Relaxed structures from a DFT study of these cases:
- a 2-atom Au cluster on hydroxylated α-Al2O3(0001), with 15.3 bridging OH per nm²
- a single Au adatom on hydroxylated α-Al2O3(0001), with 15.3 bridging OH per nm²
- a 3-atom Au cluster on hydroxylated α-Al2O3(0001), with 15.3 bridging OH per nm²
- a 4-atom Au cluster on hydroxylated α-Al2O3(0001), with 15.3 bridging OH per nm²
- a 5-atom Au cluster on hydroxylated α-Al2O3(0001), with 15.3 bridging OH per nm²
- a 6-atom Au cluster on hydroxylated α-Al2O3(0001), with 15.3 bridging OH per nm²

They can include metastable forms and reference structures, such as a clean host or a free molecule. Learned potentials proposed many of the starting structures, and made any amorphous part.

A slab (Al49Au3H21O84, net moment 1 μB), relaxed in r2SCAN+rVV10 with the first 35 atoms held:
157
Lattice="12.5758 0 0 -6.2879 10.891 0 0 0 26" pbc="T T F"
Al 0.001 0 2
Al 8.085 1.556 2
Al 3.594 3.112 2
Al -0.897 4.668 2
Al 7.187 6.224 2
Al 2.696 7.78 2
Al -1.796 9.336 2
O 11.002 0.59 2.137
O 1.299 1.069 2.137
O 3.871 1.453 2.137
O 6.511 2.146 2.137
O 9.383 2.625 2.137
O -0.621 3.009 2.137
O 2.019 3.702 2.137
O 4.892 4.181 2.137
O 7.464 4.565 2.137
O -2.472 5.258 2.137
O 0.401 5.737 2.137
O 2.972 6.121 2.137
O 5.612 6.814 2.137
O -4.091 7.293 2.137
O -1.519 7.677 2.137
O 1.121 8.369 2.137
O 3.994 8.848 2.137
O 6.565 9.233 2.137
O -3.37 9.925 2.137
O -0.498 10.404 2.137
O 2.074 10.788 2.137
Al 5.39 1.038 3.002
Al 0.899 2.594 3.002
Al 8.984 4.149 3.002
Al 4.492 5.705 3.002
Al 0.001 7.261 3.002
Al -4.49 8.817 3.002
Al 3.594 10.373 3.002
Al 2.695 0.521 3.279
Al 10.78 2.074 3.278
Al 6.287 3.634 3.283
Al 1.799 5.186 3.282
Al -2.696 6.742 3.281
Al 5.392 8.296 3.283
Al 0.9 9.853 3.28
O 4.277 0.066 4.282
O 6.787 0.558 4.281
O 9.595 0.931 4.28
O -0.218 1.619 4.273
O 2.3 2.115 4.277
O 5.103 2.488 4.282
O 7.868 3.176 4.28
O 10.38 3.668 4.275
O 0.611 4.042 4.279
O 3.377 4.737 4.282
O 5.893 5.227 4.279
O 8.7 5.601 4.279
O -1.114 6.288 4.277
O 1.4 6.785 4.278
O 4.209 7.157 4.28
O 6.975 7.845 4.281
O -3.088 8.341 4.282
O -0.281 8.715 4.281
O 2.478 9.4 4.285
O 4.991 9.894 4.274
O -4.768 10.267 4.278
Al 8.083 1.558 5.146
Al -0.902 4.666 5.147
Al -1.794 9.338 5.144
Al -6.286 10.887 5.137
Al 3.59 3.118 5.161
Al 7.188 6.224 5.165
Al 2.702 7.775 5.156
Al 5.386 1.047 5.607
Al 0.895 2.598 5.609
Al 8.981 4.151 5.607
Al 4.495 5.71 5.622
Al 0.008 7.251 5.603
Al -4.486 8.814 5.619
Al 3.592 10.367 5.61
O 1.102 0.962 6.443
O 8.352 0.123 6.467
O 11.182 0.474 6.462
O 3.875 1.664 6.476
O 6.691 2.037 6.47
O 9.195 2.515 6.469
O -0.641 3.209 6.459
O 2.21 3.585 6.458
O 4.712 4.074 6.465
O 7.475 4.787 6.464
O -2.284 5.13 6.467
O 0.216 5.623 6.452
O 2.965 6.353 6.471
O 5.808 6.702 6.468
O 8.313 7.188 6.471
O -1.511 7.885 6.455
O 1.3 8.256 6.474
O 3.813 8.742 6.467
O 6.565 9.456 6.452
O -3.169 9.818 6.486
O -0.689 10.304 6.48
Al 2.673 0.541 7.36
Al 10.765 2.052 7.387
Al 6.304 3.664 7.403
Al 1.796 5.175 7.394
Al -2.675 6.73 7.396
Al 5.405 8.289 7.399
Al 0.905 9.856 7.377
Al 12.567 0.007 7.697
Al 8.051 1.564 7.708
Al 3.617 3.144 7.749
Al -0.894 4.64 7.708
Al 2.686 7.804 7.731
Al -1.781 9.275 7.708
Al 7.208 6.247 7.756
O -4.74 10.456 8.539
H 5.057 0.412 8.578
O 6.859 0.497 8.611
O 9.575 1.096 8.578
O -0.403 1.557 8.564
O 2.468 2.015 8.558
O 5.149 2.807 8.625
O 7.676 3.076 8.624
H 8.512 3.556 8.622
O 10.489 3.568 8.627
O 0.633 4.262 8.59
O 3.172 4.685 8.592
O 6.059 5.144 8.581
H 3.931 5.291 8.637
O 8.75 5.894 8.626
O -1.304 6.157 8.61
O 1.481 6.715 8.61
O 4.213 7.334 8.575
O 6.773 7.78 8.614
O -2.919 8.229 8.599
O -0.245 9.004 8.63
O 2.276 9.349 8.601
O 5.159 9.787 8.611
H 3.039 9.949 8.642
O -2.11 10.866 8.642
H 0.85 3.32 8.67
H -0.448 6.599 8.673
H 7.524 8.393 8.669
H 0.169 8.186 8.919
H 9.143 5.11 9.009
H 5.533 2.057 9.076
H 7.163 0.096 9.432
H 1.763 6.326 9.445
H 9.693 1.321 9.504
H -0.584 1.456 9.515
H 2.518 1.862 9.509
H -1.716 3.375 9.496
H 6.256 4.823 9.463
H 4.389 7.539 9.493
H -2.689 7.862 9.456
H 5.517 9.52 9.462
H -4.689 10.723 9.473
Au -2.525 10.764 10.759
Au 1.465 0.758 11.537
Au 11.615 1.426 11.826

A slab (Al49Au3H21O84, net moment 1 μB), relaxed in r2SCAN+rVV10 with the first 35 atoms held:
157
Lattice="12.5758 0 0 -6.2879 10.891 0 0 0 26" pbc="T T F"
Al 0.001 0 2
Al 8.085 1.556 2
Al 3.594 3.112 2
Al -0.897 4.668 2
Al 7.187 6.224 2
Al 2.696 7.78 2
Al -1.796 9.336 2
O 11.002 0.59 2.137
O 1.299 1.069 2.137
O 3.871 1.453 2.137
O 6.511 2.146 2.137
O 9.383 2.625 2.137
O -0.621 3.009 2.137
O 2.019 3.702 2.137
O 4.892 4.181 2.137
O 7.464 4.565 2.137
O -2.472 5.258 2.137
O 0.401 5.737 2.137
O 2.972 6.121 2.137
O 5.612 6.814 2.137
O -4.091 7.293 2.137
O -1.519 7.677 2.137
O 1.121 8.369 2.137
O 3.994 8.848 2.137
O 6.565 9.233 2.137
O -3.37 9.925 2.137
O -0.498 10.404 2.137
O 2.074 10.788 2.137
Al 5.39 1.038 3.002
Al 0.899 2.594 3.002
Al 8.984 4.149 3.002
Al 4.492 5.705 3.002
Al 0.001 7.261 3.002
Al -4.49 8.817 3.002
Al 3.594 10.373 3.002
Al 2.696 0.519 3.279
Al 10.778 2.075 3.279
Al 6.289 3.631 3.282
Al 1.798 5.186 3.281
Al -2.695 6.742 3.281
Al 5.391 8.296 3.282
Al 0.9 9.853 3.281
O 4.279 0.063 4.282
O 6.791 0.555 4.28
O 9.595 0.932 4.279
O -0.219 1.62 4.273
O 2.299 2.111 4.272
O 5.106 2.485 4.279
O 7.866 3.178 4.281
O 10.378 3.671 4.274
O 0.611 4.041 4.277
O 3.38 4.73 4.279
O 5.892 5.226 4.28
O 8.696 5.601 4.279
O -1.114 6.289 4.276
O 1.403 6.781 4.279
O 4.208 7.152 4.283
O 6.97 7.847 4.282
O -3.09 8.341 4.28
O -0.278 8.711 4.28
O 2.48 9.397 4.283
O 4.99 9.892 4.276
O -4.771 10.266 4.279
Al 3.592 3.107 5.145
Al -0.905 4.669 5.149
Al -1.79 9.332 5.149
Al 6.286 10.889 5.139
Al 8.086 1.556 5.157
Al 7.186 6.228 5.158
Al 2.698 7.776 5.159
Al 5.396 1.03 5.609
Al 0.887 2.595 5.603
Al 8.978 4.155 5.609
Al 4.496 5.7 5.613
Al 0.009 7.252 5.607
Al -4.487 8.821 5.618
Al 3.593 10.366 5.61
O 1.103 0.961 6.438
O 2.209 3.575 6.448
O 8.371 0.11 6.47
O 11.18 0.485 6.464
O 3.872 1.657 6.467
O 6.7 2.022 6.465
O 9.184 2.524 6.468
O -0.644 3.222 6.45
O 4.714 4.064 6.468
O 7.463 4.786 6.475
O -2.291 5.145 6.465
O 0.215 5.621 6.452
O 2.968 6.318 6.474
O 5.8 6.695 6.475
O 8.307 7.191 6.461
O -1.509 7.892 6.454
O 1.311 8.237 6.48
O 3.809 8.733 6.469
O 6.557 9.465 6.457
O -3.166 9.818 6.482
O -0.672 10.293 6.479
Al 2.668 0.52 7.367
Al 10.759 2.089 7.38
Al 6.305 3.623 7.382
Al 1.786 5.148 7.394
Al -2.678 6.753 7.396
Al 5.398 8.31 7.388
Al 0.936 9.846 7.406
Al -0.005 0.037 7.7
Al 8.075 1.542 7.739
Al 3.588 3.105 7.715
Al -0.897 4.659 7.716
Al 7.205 6.252 7.735
Al 2.696 7.73 7.734
Al -1.753 9.304 7.716
O 2.442 1.996 8.546
O -4.76 10.444 8.542
O 4.174 0.011 8.62
O 6.946 0.437 8.596
H 4.929 0.64 8.565
O 9.622 1.23 8.639
O -0.393 1.595 8.551
O 5.135 2.654 8.556
O 7.646 3.076 8.624
O 10.456 3.616 8.595
O 0.63 4.243 8.582
O 3.179 4.627 8.612
H 4 5.131 8.592
O 6.028 5.149 8.627
O 8.735 5.905 8.63
O -1.306 6.179 8.604
H -0.457 6.634 8.65
O 1.499 6.653 8.611
O 4.242 7.447 8.619
O 6.768 7.793 8.589
O -2.914 8.255 8.591
O -0.235 8.993 8.639
O 2.283 9.255 8.626
O 5.095 9.86 8.608
H 0.801 3.292 8.659
H 8.49 3.544 8.652
H 7.521 8.402 8.664
H 3.144 9.676 8.726
H 10.005 0.369 8.834
H 9.155 5.092 8.922
H 4.674 6.701 9.037
H 0.167 8.19 8.976
H 7.205 0.111 9.461
H -0.603 1.495 9.499
H 2.471 1.828 9.496
H 5.294 2.82 9.485
H -1.864 3.33 9.478
H 6.401 4.877 9.472
H 1.768 6.287 9.459
H -2.698 7.893 9.454
H 5.376 9.514 9.463
H -4.692 10.686 9.483
Au -2.437 10.751 10.754
Au 1.538 0.666 11.562
Au 11.638 1.124 11.735

A slab (Al49Au3H21O84, net moment 1 μB), relaxed in r2SCAN+rVV10 with the first 35 atoms held:
157
Lattice="12.5758 0 0 -6.2879 10.891 0 0 0 26" pbc="T T F"
Al 0.001 0 2
Al 8.085 1.556 2
Al 3.594 3.112 2
Al -0.897 4.668 2
Al 7.187 6.224 2
Al 2.696 7.78 2
Al -1.796 9.336 2
O 11.002 0.59 2.137
O 1.299 1.069 2.137
O 3.871 1.453 2.137
O 6.511 2.146 2.137
O 9.383 2.625 2.137
O -0.621 3.009 2.137
O 2.019 3.702 2.137
O 4.892 4.181 2.137
O 7.464 4.565 2.137
O -2.472 5.258 2.137
O 0.401 5.737 2.137
O 2.972 6.121 2.137
O 5.612 6.814 2.137
O -4.091 7.293 2.137
O -1.519 7.677 2.137
O 1.121 8.369 2.137
O 3.994 8.848 2.137
O 6.565 9.233 2.137
O -3.37 9.925 2.137
O -0.498 10.404 2.137
O 2.074 10.788 2.137
Al 5.39 1.038 3.002
Al 0.899 2.594 3.002
Al 8.984 4.149 3.002
Al 4.492 5.705 3.002
Al 0.001 7.261 3.002
Al -4.49 8.817 3.002
Al 3.594 10.373 3.002
Al 2.695 0.519 3.281
Al 10.782 2.075 3.279
Al 6.287 3.632 3.278
Al 1.797 5.187 3.279
Al -2.694 6.743 3.281
Al 5.391 8.299 3.28
Al 0.898 9.853 3.28
O 4.277 0.066 4.281
O 6.788 0.562 4.281
O 9.599 0.933 4.277
O -0.215 1.621 4.28
O 2.297 2.114 4.276
O 5.109 2.488 4.281
O 7.868 3.177 4.281
O 10.38 3.67 4.279
O 0.614 4.043 4.277
O 3.376 4.734 4.276
O 5.891 5.227 4.277
O 8.697 5.598 4.281
O -1.115 6.289 4.28
O 1.397 6.783 4.277
O 4.207 7.156 4.277
O 6.972 7.845 4.279
O -3.092 8.338 4.28
O -0.283 8.713 4.279
O 2.48 9.402 4.28
O 4.992 9.894 4.278
O -4.773 10.267 4.279
Al 8.089 1.555 5.138
Al 3.591 3.112 5.148
Al -0.896 4.666 5.152
Al 7.185 6.226 5.153
Al 2.694 7.778 5.153
Al -1.795 9.334 5.155
Al -6.283 10.888 5.153
Al 5.386 1.039 5.615
Al 0.896 2.591 5.612
Al 8.982 4.152 5.606
Al 4.486 5.712 5.607
Al -0.003 7.261 5.612
Al -4.491 8.816 5.614
Al 3.596 10.368 5.609
O 4.695 4.075 6.448
O 8.357 0.116 6.455
O 11.188 0.476 6.466
O 1.114 0.962 6.467
O 3.869 1.677 6.463
O 6.7 2.043 6.485
O 9.197 2.518 6.469
O -0.624 3.232 6.462
O 2.201 3.588 6.462
O 7.46 4.776 6.473
O -2.288 5.144 6.467
O 0.213 5.629 6.464
O 2.968 6.345 6.46
O 5.801 6.704 6.458
O 8.3 7.181 6.468
O -1.52 7.901 6.465
O 1.304 8.257 6.467
O 3.807 8.741 6.466
O 6.564 9.454 6.464
O -3.184 9.813 6.469
O -0.681 10.301 6.469
Al 2.698 0.516 7.398
Al 10.794 2.071 7.391
Al 6.254 3.644 7.37
Al 1.797 5.183 7.389
Al -2.689 6.741 7.394
Al 5.392 8.294 7.392
Al 0.897 9.845 7.395
Al 12.558 0.016 7.726
Al 8.087 1.539 7.69
Al 3.566 3.127 7.718
Al -0.916 4.688 7.724
Al 7.17 6.244 7.729
Al 2.673 7.796 7.725
Al -1.819 9.355 7.728
H 8.511 3.754 8.549
O 6.949 0.463 8.612
O 9.615 1.094 8.56
O -0.421 1.541 8.625
O 2.448 2 8.611
O 5.121 2.676 8.568
O 7.76 3.122 8.619
O 10.52 3.558 8.598
O 0.621 4.207 8.565
O 3.168 4.653 8.613
O 6.029 5.11 8.564
H 3.915 5.275 8.639
O 8.711 5.753 8.564
O -1.32 6.207 8.627
O 1.544 6.665 8.606
O 4.215 7.321 8.567
O 6.763 7.76 8.629
O -2.947 8.219 8.606
O -0.277 8.889 8.574
O 2.27 9.321 8.623
O 5.139 9.777 8.606
O -4.767 10.434 8.572
O -2.22 10.876 8.629
H 4.816 0.603 8.671
H 0.332 2.155 8.656
H -0.564 6.817 8.658
H 7.514 8.376 8.662
H 3.028 9.929 8.651
H 1.918 6.389 9.446
H 5.512 9.501 9.447
H 7.314 0.186 9.457
H 9.778 1.296 9.482
H 2.823 1.746 9.458
H 5.186 2.96 9.493
H -1.718 3.295 9.458
H 0.799 4.434 9.477
H 6.138 4.938 9.508
H 8.865 5.961 9.486
H 4.382 7.549 9.481
H -2.581 7.944 9.45
H -0.113 9.13 9.485
H -4.599 10.684 9.48
Au 7.452 2.962 10.699
Au 5.205 3.953 11.856
Au 7.158 2.709 13.19

A slab (Al49Au3H21O84, net moment 1 μB), relaxed in r2SCAN+rVV10 with the first 35 atoms held:
157
Lattice="12.5758 0 0 -6.2879 10.891 0 0 0 26" pbc="T T F"
Al 0.001 0 2
Al 8.085 1.556 2
Al 3.594 3.112 2
Al -0.897 4.668 2
Al 7.187 6.224 2
Al 2.696 7.78 2
Al -1.796 9.336 2
O 11.002 0.59 2.137
O 1.299 1.069 2.137
O 3.871 1.453 2.137
O 6.511 2.146 2.137
O 9.383 2.625 2.137
O -0.621 3.009 2.137
O 2.019 3.702 2.137
O 4.892 4.181 2.137
O 7.464 4.565 2.137
O -2.472 5.258 2.137
O 0.401 5.737 2.137
O 2.972 6.121 2.137
O 5.612 6.814 2.137
O -4.091 7.293 2.137
O -1.519 7.677 2.137
O 1.121 8.369 2.137
O 3.994 8.848 2.137
O 6.565 9.233 2.137
O -3.37 9.925 2.137
O -0.498 10.404 2.137
O 2.074 10.788 2.137
Al 5.39 1.038 3.002
Al 0.899 2.594 3.002
Al 8.984 4.149 3.002
Al 4.492 5.705 3.002
Al 0.001 7.261 3.002
Al -4.49 8.817 3.002
Al 3.594 10.373 3.002
Al 2.694 0.52 3.28
Al 10.779 2.075 3.28
Al 6.289 3.632 3.282
Al 1.798 5.187 3.281
Al -2.694 6.741 3.281
Al 5.39 8.298 3.282
Al 0.901 9.854 3.28
O 4.275 0.065 4.282
O 6.787 0.557 4.28
O 9.597 0.932 4.278
O -0.218 1.622 4.276
O 2.299 2.115 4.278
O 5.104 2.487 4.282
O 7.867 3.177 4.281
O 10.381 3.671 4.278
O 0.614 4.045 4.277
O 3.378 4.734 4.279
O 5.891 5.225 4.28
O 8.699 5.602 4.279
O -1.114 6.29 4.281
O 1.399 6.782 4.279
O 4.21 7.156 4.279
O 6.972 7.845 4.281
O -3.092 8.341 4.282
O -0.281 8.713 4.279
O 2.479 9.4 4.281
O 4.992 9.893 4.276
O -4.772 10.267 4.282
Al 12.574 -0.001 5.147
Al -1.792 9.334 5.139
Al 8.087 1.554 5.153
Al 3.592 3.114 5.154
Al -0.899 4.666 5.153
Al 7.188 6.222 5.155
Al 2.699 7.777 5.154
Al 5.389 1.04 5.608
Al 0.893 2.601 5.608
Al 8.98 4.149 5.613
Al 4.491 5.704 5.616
Al 0.004 7.256 5.611
Al -4.495 8.818 5.616
Al 3.59 10.37 5.613
O 1.1 0.964 6.448
O 8.359 0.12 6.465
O 11.183 0.476 6.463
O 3.867 1.664 6.474
O 6.694 2.032 6.468
O 9.196 2.519 6.465
O -0.625 3.233 6.461
O 2.207 3.592 6.459
O 4.707 4.069 6.469
O 7.464 4.79 6.467
O -2.29 5.144 6.469
O 0.214 5.629 6.466
O 2.972 6.342 6.465
O 5.798 6.7 6.47
O 8.302 7.19 6.471
O -1.523 7.896 6.457
O 1.306 8.256 6.468
O 3.809 8.742 6.468
O 6.563 9.455 6.464
O -3.181 9.822 6.486
O -0.685 10.298 6.472
Al 2.659 0.532 7.368
Al 10.779 2.072 7.389
Al 6.294 3.629 7.395
Al 1.799 5.182 7.392
Al -2.696 6.733 7.395
Al 5.392 8.296 7.398
Al 0.914 9.85 7.394
Al 12.548 0.016 7.719
Al 8.067 1.577 7.726
Al 3.577 3.132 7.73
Al -0.92 4.684 7.726
Al 7.163 6.244 7.73
Al 2.677 7.796 7.728
Al -1.794 9.319 7.693
O 4.164 0.01 8.626
O 6.928 0.446 8.602
H 4.913 0.645 8.558
O 9.604 1.097 8.566
O -0.426 1.54 8.615
O 2.434 1.999 8.561
H 0.321 2.163 8.638
O 5.118 2.64 8.566
O 7.662 3.095 8.628
O -2.049 3.554 8.607
O 0.622 4.208 8.567
O 3.169 4.648 8.63
O 6.035 5.108 8.607
O 8.706 5.776 8.574
O -1.323 6.209 8.624
O 1.546 6.665 8.607
O 4.216 7.321 8.572
O 6.762 7.763 8.63
O -2.932 8.242 8.614
O -0.267 8.874 8.563
O 2.274 9.319 8.628
O 5.142 9.78 8.611
O -4.761 10.452 8.564
H 8.417 3.707 8.659
H 3.92 5.265 8.662
H -0.565 6.817 8.652
H 7.51 8.382 8.671
H 3.027 9.933 8.658
H -1.677 3.276 9.448
H 1.914 6.389 9.449
H 7.266 0.184 9.461
H 9.786 1.32 9.478
H 2.524 1.829 9.506
H 5.273 2.845 9.488
H 0.792 4.43 9.482
H 6.395 4.832 9.453
H 8.873 6.013 9.486
H 4.387 7.568 9.48
H -2.57 7.966 9.46
H -0.102 9.076 9.485
H 5.512 9.529 9.461
H -4.702 10.734 9.49
Au -2.471 10.758 10.699
Au 1.493 0.838 11.763
Au -2.87 10.54 13.177

A slab (Al49Au3H21O84, net moment 1 μB), relaxed in PBEsol with the first 35 atoms held:
157
Lattice="12.5758 0 0 -6.2879 10.891 0 0 0 26" pbc="T T F"
Al 0.001 0 2
Al 8.085 1.556 2
Al 3.594 3.112 2
Al -0.897 4.668 2
Al 7.187 6.224 2
Al 2.696 7.78 2
Al -1.796 9.336 2
O 11.002 0.59 2.137
O 1.299 1.069 2.137
O 3.871 1.453 2.137
O 6.511 2.146 2.137
O 9.383 2.625 2.137
O -0.621 3.009 2.137
O 2.019 3.702 2.137
O 4.892 4.181 2.137
O 7.464 4.565 2.137
O -2.472 5.258 2.137
O 0.401 5.737 2.137
O 2.972 6.121 2.137
O 5.612 6.814 2.137
O -4.091 7.293 2.137
O -1.519 7.677 2.137
O 1.121 8.369 2.137
O 3.994 8.848 2.137
O 6.565 9.233 2.137
O -3.37 9.925 2.137
O -0.498 10.404 2.137
O 2.074 10.788 2.137
Al 5.39 1.038 3.002
Al 0.899 2.594 3.002
Al 8.984 4.149 3.002
Al 4.492 5.705 3.002
Al 0.001 7.261 3.002
Al -4.49 8.817 3.002
Al 3.594 10.373 3.002
Al 2.696 0.519 3.291
Al 10.778 2.076 3.291
Al 6.29 3.632 3.294
Al 1.798 5.186 3.293
Al -2.695 6.743 3.293
Al 5.391 8.297 3.294
Al 0.9 9.854 3.293
O 4.278 0.066 4.294
O 6.789 0.556 4.291
O 9.598 0.933 4.289
O -0.22 1.623 4.283
O 2.297 2.11 4.282
O 5.108 2.486 4.291
O 7.864 3.181 4.292
O 10.375 3.67 4.284
O 0.613 4.042 4.287
O 3.379 4.733 4.289
O 5.892 5.225 4.291
O 8.698 5.602 4.289
O -1.115 6.292 4.284
O 1.403 6.779 4.287
O 4.211 7.152 4.293
O 6.969 7.852 4.292
O -3.09 8.342 4.291
O -0.275 8.713 4.291
O 2.479 9.4 4.291
O 4.99 9.893 4.285
O -4.767 10.268 4.291
Al -0.001 0 5.152
Al 8.085 1.558 5.172
Al 3.592 3.107 5.16
Al -0.906 4.671 5.16
Al 7.187 6.231 5.171
Al 2.699 7.777 5.171
Al -1.788 9.334 5.166
Al 5.395 1.032 5.625
Al 0.886 2.596 5.617
Al 8.976 4.158 5.622
Al 4.497 5.7 5.627
Al 0.011 7.253 5.618
Al -4.485 8.826 5.633
Al 3.593 10.367 5.621
O 8.373 0.114 6.488
O 11.178 0.488 6.484
O 1.103 0.962 6.459
O 3.872 1.657 6.491
O 6.698 2.024 6.489
O 9.178 2.526 6.489
O -0.651 3.222 6.468
O 2.21 3.576 6.466
O 4.714 4.066 6.491
O 7.462 4.791 6.496
O -2.291 5.148 6.482
O 0.215 5.62 6.468
O 2.968 6.316 6.495
O 5.803 6.698 6.492
O 8.311 7.195 6.477
O -1.508 7.893 6.469
O 1.317 8.235 6.496
O 3.813 8.732 6.481
O 6.556 9.472 6.477
O -3.162 9.819 6.512
O -0.67 10.295 6.502
Al 2.671 0.519 7.396
Al 10.749 2.091 7.401
Al 6.307 3.628 7.408
Al 1.783 5.145 7.415
Al -2.673 6.757 7.42
Al 5.4 8.312 7.404
Al 0.946 9.843 7.427
Al -0.009 0.047 7.728
Al 3.585 3.106 7.745
Al -0.901 4.658 7.74
Al 8.067 1.542 7.772
Al 7.216 6.262 7.76
Al 2.706 7.726 7.76
Al -1.736 9.297 7.752
O 6.932 0.429 8.63
H 4.977 0.643 8.613
O -0.394 1.616 8.581
O 2.424 1.999 8.571
O 5.137 2.652 8.59
O 10.42 3.631 8.626
O 0.629 4.237 8.611
H 4.017 5.123 8.633
O -1.299 6.183 8.638
O 1.478 6.662 8.643
O 6.777 7.814 8.613
O -2.914 8.255 8.628
O 5.064 9.875 8.638
O -4.765 10.437 8.582
O 4.197 0.014 8.671
O 9.623 1.23 8.676
O 7.641 3.084 8.665
H 0.798 3.269 8.671
H 8.511 3.534 8.694
O 3.171 4.632 8.652
O 6.01 5.171 8.662
O 8.745 5.9 8.663
H -0.42 6.614 8.677
O 4.256 7.442 8.654
H 7.538 8.44 8.671
O -0.206 8.971 8.661
O 2.306 9.264 8.65
H 3.197 9.671 8.713
H 10.025 0.354 8.842
H 9.187 5.054 8.875
H 0.218 8.135 8.929
H 4.723 6.649 8.975
H 7.216 0.063 9.484
H -0.619 1.508 9.541
H 2.459 1.817 9.533
H 5.294 2.846 9.524
H -1.886 3.323 9.51
H 6.41 4.886 9.503
H 1.769 6.274 9.488
H -2.663 7.857 9.477
H 5.357 9.494 9.486
H -4.697 10.715 9.53
Au -2.548 10.887 10.766
Au 1.441 0.787 11.584
Au 11.531 1.219 11.73

A slab (Al49Au3H21O84, net moment 1 μB), relaxed in rev-vdW-DF2 with the first 35 atoms held:
157
Lattice="12.5758 0 0 -6.2879 10.891 0 0 0 26" pbc="T T F"
Al 0.001 0 2
Al 8.085 1.556 2
Al 3.594 3.112 2
Al -0.897 4.668 2
Al 7.187 6.224 2
Al 2.696 7.78 2
Al -1.796 9.336 2
O 11.002 0.59 2.137
O 1.299 1.069 2.137
O 3.871 1.453 2.137
O 6.511 2.146 2.137
O 9.383 2.625 2.137
O -0.621 3.009 2.137
O 2.019 3.702 2.137
O 4.892 4.181 2.137
O 7.464 4.565 2.137
O -2.472 5.258 2.137
O 0.401 5.737 2.137
O 2.972 6.121 2.137
O 5.612 6.814 2.137
O -4.091 7.293 2.137
O -1.519 7.677 2.137
O 1.121 8.369 2.137
O 3.994 8.848 2.137
O 6.565 9.233 2.137
O -3.37 9.925 2.137
O -0.498 10.404 2.137
O 2.074 10.788 2.137
Al 5.39 1.038 3.002
Al 0.899 2.594 3.002
Al 8.984 4.149 3.002
Al 4.492 5.705 3.002
Al 0.001 7.261 3.002
Al -4.49 8.817 3.002
Al 3.594 10.373 3.002
Al 2.696 0.519 3.299
Al 10.778 2.075 3.299
Al 6.29 3.632 3.302
Al 1.798 5.186 3.301
Al -2.695 6.743 3.301
Al 5.39 8.297 3.302
Al 0.9 9.854 3.301
O 4.277 0.064 4.302
O 6.791 0.554 4.3
O 9.597 0.934 4.299
O -0.221 1.621 4.292
O 2.299 2.11 4.292
O 5.108 2.487 4.299
O 7.864 3.179 4.301
O 10.378 3.67 4.294
O 0.612 4.043 4.296
O 3.378 4.732 4.299
O 5.893 5.224 4.301
O 8.697 5.603 4.299
O -1.116 6.291 4.295
O 1.403 6.779 4.298
O 4.21 7.154 4.303
O 6.968 7.849 4.302
O -3.089 8.34 4.3
O -0.277 8.713 4.3
O 2.478 9.398 4.303
O 4.991 9.891 4.296
O -4.769 10.268 4.299
Al 12.575 -0.001 5.167
Al 8.086 1.557 5.185
Al 3.592 3.108 5.174
Al -0.905 4.67 5.177
Al 7.186 6.229 5.187
Al 2.698 7.776 5.188
Al -1.79 9.333 5.178
Al 5.396 1.031 5.638
Al 0.888 2.596 5.632
Al 8.978 4.157 5.638
Al 4.496 5.701 5.643
Al 0.01 7.253 5.636
Al -4.487 8.823 5.648
Al 3.593 10.366 5.64
O 8.37 0.11 6.509
O 11.179 0.487 6.505
O 1.106 0.962 6.478
O 3.872 1.656 6.508
O 6.699 2.025 6.505
O 9.184 2.526 6.507
O -0.646 3.22 6.49
O 2.21 3.578 6.487
O 4.717 4.066 6.508
O 7.463 4.788 6.515
O -2.291 5.148 6.505
O 0.217 5.622 6.49
O 2.967 6.317 6.515
O 5.8 6.698 6.516
O 8.31 7.192 6.499
O -1.509 7.892 6.494
O 1.311 8.239 6.521
O 3.812 8.734 6.509
O 6.557 9.467 6.497
O -3.167 9.821 6.524
O -0.669 10.295 6.52
Al 2.67 0.521 7.42
Al 10.756 2.09 7.428
Al 6.306 3.626 7.431
Al 1.786 5.148 7.443
Al -2.677 6.755 7.445
Al 5.398 8.312 7.437
Al 0.937 9.847 7.456
Al -0.005 0.041 7.753
Al 8.073 1.544 7.793
Al 3.588 3.107 7.769
Al -0.897 4.659 7.769
Al 7.207 6.256 7.789
Al 2.697 7.73 7.789
Al -1.752 9.306 7.771
H 4.949 0.654 8.64
O -0.389 1.605 8.612
O 2.429 2.004 8.605
O 5.138 2.645 8.617
O 0.632 4.234 8.642
O 6.774 7.806 8.649
O -4.76 10.437 8.607
O 4.18 0.018 8.686
O 6.936 0.441 8.658
O 9.622 1.228 8.701
O 7.648 3.085 8.688
H 0.806 3.271 8.716
H 8.507 3.547 8.719
O 10.442 3.623 8.657
O 3.183 4.634 8.676
H 4.018 5.137 8.659
O 6.018 5.156 8.692
O 8.737 5.905 8.695
O -1.301 6.186 8.666
H -0.437 6.636 8.713
O 1.488 6.657 8.675
O 4.245 7.445 8.683
O -2.926 8.26 8.65
H 7.539 8.42 8.72
O -0.232 8.989 8.702
O 2.289 9.261 8.688
O 5.082 9.869 8.672
H 3.165 9.678 8.786
H 10.009 0.358 8.895
H 9.163 5.082 8.985
H 0.176 8.177 9.041
H 4.684 6.692 9.105
H 7.208 0.105 9.527
H -1.869 3.331 9.546
H 6.406 4.875 9.539
H 1.769 6.279 9.526
H -2.698 7.89 9.518
H 5.374 9.507 9.528
H -0.61 1.5 9.568
H 2.478 1.829 9.564
H 5.294 2.828 9.554
H -4.688 10.694 9.556
Au -2.428 10.765 10.855
Au 1.535 0.707 11.662
Au 11.596 1.144 11.839
